Relaxed structures: F-43m BeTe(110) on F-43m LuNiSb(110)

4 cells of BeTe(110) on 3 of LuNiSb(110), with [1-10] along [1-1-2]; the film is strained by −4.9% and −4.9% in the plane and +3.1% along its normal. The learned potential PET-MAD placed the film on the substrate, for up to three pairs of terminations. DFT then relaxed up to 6 Å on each side of the interface, with the rest of the substrate held and the rest of the film rigid, and the same atoms of each slab alone.

The interface (40 Be, 33 Lu, 33 Ni, 33 Sb and 40 Te atoms), relaxed in r2SCAN+rVV10:
179
Lattice="4.3831 6.1986 0 -8.7661 6.1986 0 0 0 56" pbc="T T F"
Sb -4.384 3.116 6.503
Sb -0.001 3.116 6.503
Sb -4.384 9.315 6.503
Lu 0 0.015 6.59
Lu -4.383 6.213 6.59
Lu 0 6.213 6.59
Ni -2.191 4.602 6.739
Ni 2.192 4.602 6.739
Ni -2.191 10.8 6.739
Ni 0 1.529 8.793
Lu -2.192 3.095 8.769
Sb -6.575 6.21 8.779
Sb -2.192 6.21 8.779
Sb 2.191 6.21 8.779
Ni -4.383 7.728 8.793
Ni 0 7.728 8.793
Lu -6.575 9.293 8.769
Lu -2.192 9.293 8.769
Sb 0 3.094 10.977
Ni -6.575 4.648 10.973
Ni -2.192 4.648 10.973
Ni 2.191 4.648 10.973
Lu -4.383 6.194 10.979
Lu 0 6.194 10.979
Sb -4.383 9.293 10.977
Sb 0 9.293 10.977
Lu -4.383 12.393 10.979
Ni 0 1.55 13.163
Lu -2.192 3.099 13.163
Lu 2.192 3.099 13.163
Sb -6.575 6.199 13.163
Sb -2.192 6.199 13.163
Sb 2.192 6.199 13.163
Ni -4.383 7.748 13.163
Ni 0 7.748 13.163
Lu -2.191 9.298 13.163
Lu 0 0 15.355
Sb -4.383 3.099 15.355
Sb 0 3.099 15.355
Ni -6.575 4.649 15.355
Ni -2.192 4.649 15.355
Ni 2.192 4.649 15.355
Lu -4.383 6.199 15.355
Lu 0 6.199 15.355
Sb -4.383 9.298 15.355
Ni 0 1.55 17.546
Lu -2.192 3.099 17.546
Lu 2.192 3.099 17.546
Sb -6.575 6.199 17.546
Sb -2.192 6.199 17.546
Sb 2.192 6.199 17.546
Ni -4.383 7.748 17.546
Ni 0 7.748 17.546
Lu -2.191 9.298 17.546
Lu 0 0 19.738
Sb -4.383 3.099 19.738
Sb 0 3.099 19.738
Ni -6.575 4.649 19.738
Ni -2.192 4.649 19.738
Ni 2.192 4.649 19.738
Lu -4.383 6.199 19.738
Lu 0 6.199 19.738
Sb -4.383 9.298 19.738
Ni 0 1.55 21.929
Lu -2.192 3.099 21.929
Lu 2.192 3.099 21.929
Sb -6.575 6.199 21.929
Sb -2.192 6.199 21.929
Sb 2.192 6.199 21.929
Ni -4.383 7.748 21.929
Ni 0 7.748 21.929
Lu -2.191 9.298 21.929
Sb -4.344 3.093 24.128
Sb -0.044 3.107 24.094
Ni -6.56 4.652 24.092
Ni 2.18 4.662 24.061
Lu -8.759 6.202 24.089
Lu -4.364 6.182 24.136
Lu -0.029 6.205 24.143
Sb -4.38 9.293 24.092
Ni -2.193 4.641 24.17
Ni -0.028 1.568 26.241
Lu 2.136 3.056 26.175
Sb 2.193 6.202 26.221
Lu -2.147 9.271 26.214
Sb -6.604 6.198 26.291
Ni -4.384 7.705 26.312
Ni 0.025 7.746 26.352
Lu -2.181 3.118 26.451
Sb -2.166 6.186 26.463
Sb -4.394 9.484 28.104
Ni 2.303 4.645 28.334
Lu -0.156 0.148 28.45
Ni -2.317 10.895 28.372
Sb 0.192 3.113 28.523
Lu -4.496 6.247 28.598
Lu 0.348 6.255 28.622
Sb -0.263 9.37 28.581
Ni -2.279 4.686 28.685
Be 3.095 4.62 30.442
Be 1.164 1.702 30.673
Be -3.204 4.172 30.691
Te -7.505 5.419 30.746
Be -0.671 7.985 30.823
Te -5.215 8.33 30.805
Te -1.179 5.55 30.913
Te 1.701 8.062 30.943
Te -4.206 5.216 32.765
Te 2.417 5.162 32.844
Be -4.146 7.592 32.849
Te -1.964 8.523 32.811
Te 0.265 2.237 32.886
Be 0.109 4.597 32.879
Be -6.492 4.675 32.889
Be 2.484 7.494 33.054
Te -3.061 2.179 34.943
Be -3.149 4.541 34.883
Te -7.494 5.332 34.94
Te -0.918 5.331 34.915
Be -7.461 7.693 34.928
Be -0.941 7.701 34.887
Te -5.196 8.339 34.909
Be -5.328 10.695 34.917
Be -2.026 1.457 36.969
Te 0.22 2.194 36.968
Be -6.41 4.556 36.969
Be 0.165 4.556 36.969
Te -4.163 5.293 36.968
Te 2.412 5.293 36.968
Be -4.218 7.655 36.969
Te -1.972 8.392 36.968
Te -3.067 2.194 39.026
Be -3.122 4.556 39.027
Te -7.45 5.293 39.026
Te -0.876 5.293 39.026
Be -7.505 7.655 39.027
Be -0.931 7.655 39.027
Te -5.259 8.392 39.026
Be -5.314 10.754 39.027
Be -2.026 1.457 41.084
Te 0.22 2.194 41.083
Be -6.41 4.556 41.084
Be 0.165 4.556 41.084
Te -4.163 5.293 41.083
Te 2.412 5.293 41.083
Be -4.218 7.655 41.084
Te -1.972 8.392 41.083
Te -3.067 2.194 43.141
Be -3.122 4.556 43.142
Te -7.45 5.293 43.141
Te -0.876 5.293 43.141
Be -7.505 7.655 43.142
Be -0.931 7.655 43.142
Te -5.259 8.392 43.141
Be -5.314 10.754 43.142
Be -2.013 1.45 45.159
Te 0.233 2.186 45.206
Be -6.396 4.549 45.159
Be 0.179 4.549 45.159
Te -4.15 5.286 45.206
Te 2.425 5.286 45.206
Be -4.204 7.649 45.159
Te -1.958 8.385 45.206
Te -3.055 2.193 47.198
Te -7.438 5.292 47.198
Te -0.863 5.292 47.198
Te -5.247 8.392 47.198
Be -3.129 4.569 47.329
Be -7.512 7.668 47.329
Be -0.937 7.668 47.329
Be -5.32 10.767 47.329
Be -1.656 1.202 48.808
Be -6.039 4.301 48.808
Be 0.535 4.301 48.808
Be -3.848 7.4 48.808
Te 0.356 2.103 49.513
Te -4.027 5.202 49.513
Te 2.548 5.202 49.513
Te -1.835 8.301 49.513

The strained slab of F-43m BeTe(110) alone (40 Be and 40 Te atoms), relaxed in r2SCAN+rVV10:
80
Lattice="4.3831 6.1986 0 -8.7661 6.1986 0 0 0 32" pbc="T T F"
Te -2.948 2.094 6.526
Te -7.331 5.193 6.527
Te -0.756 5.193 6.526
Te -5.139 8.292 6.527
Be -2.784 4.302 7.22
Be -7.167 7.402 7.22
Be -0.593 7.402 7.22
Be -4.976 10.501 7.22
Be -2.046 1.456 8.721
Be -6.429 4.555 8.721
Be 0.146 4.556 8.721
Be -4.237 7.655 8.721
Te 0.214 2.182 8.844
Te -4.169 5.282 8.844
Te 2.406 5.282 8.844
Te -1.977 8.381 8.844
Te -3.063 2.177 10.838
Te -7.447 5.276 10.838
Te -0.872 5.276 10.838
Te -5.255 8.376 10.838
Be -3.122 4.543 10.889
Be -7.505 7.642 10.889
Be -0.931 7.642 10.889
Be -5.314 10.742 10.889
Be -2.035 1.449 12.915
Te 0.211 2.186 12.914
Be -6.419 4.549 12.915
Be 0.156 4.549 12.915
Te -4.172 5.286 12.914
Te 2.402 5.286 12.914
Be -4.227 7.648 12.915
Te -1.981 8.385 12.914
Te -3.076 2.186 14.971
Be -3.131 4.549 14.972
Te -7.459 5.286 14.971
Te -0.885 5.286 14.971
Be -7.514 7.648 14.972
Be -0.94 7.648 14.972
Te -5.268 8.385 14.971
Be -5.323 10.747 14.972
Be -2.035 1.449 17.03
Te 0.211 2.186 17.029
Be -6.419 4.549 17.03
Be 0.156 4.549 17.03
Te -4.172 5.286 17.029
Te 2.402 5.286 17.029
Be -4.227 7.648 17.03
Te -1.981 8.385 17.029
Te -3.076 2.186 19.086
Be -3.131 4.549 19.087
Te -7.459 5.286 19.086
Te -0.885 5.286 19.086
Be -7.514 7.648 19.087
Be -0.94 7.648 19.087
Te -5.268 8.385 19.086
Be -5.323 10.747 19.087
Be -2.022 1.443 21.105
Be -6.405 4.542 21.105
Be 0.17 4.542 21.105
Be -4.213 7.641 21.105
Te 0.224 2.179 21.151
Te -4.159 5.279 21.151
Te 2.416 5.279 21.151
Te -1.967 8.378 21.151
Te -3.064 2.186 23.144
Te -7.447 5.285 23.144
Te -0.872 5.285 23.144
Te -5.256 8.384 23.144
Be -3.138 4.561 23.274
Be -7.521 7.661 23.274
Be -0.946 7.661 23.274
Be -5.329 10.76 23.274
Be -1.665 1.194 24.754
Be -6.048 4.294 24.754
Be 0.526 4.294 24.754
Be -3.857 7.393 24.754
Te 0.347 2.096 25.458
Te -4.036 5.195 25.458
Te 2.539 5.195 25.458
Te -1.844 8.294 25.458
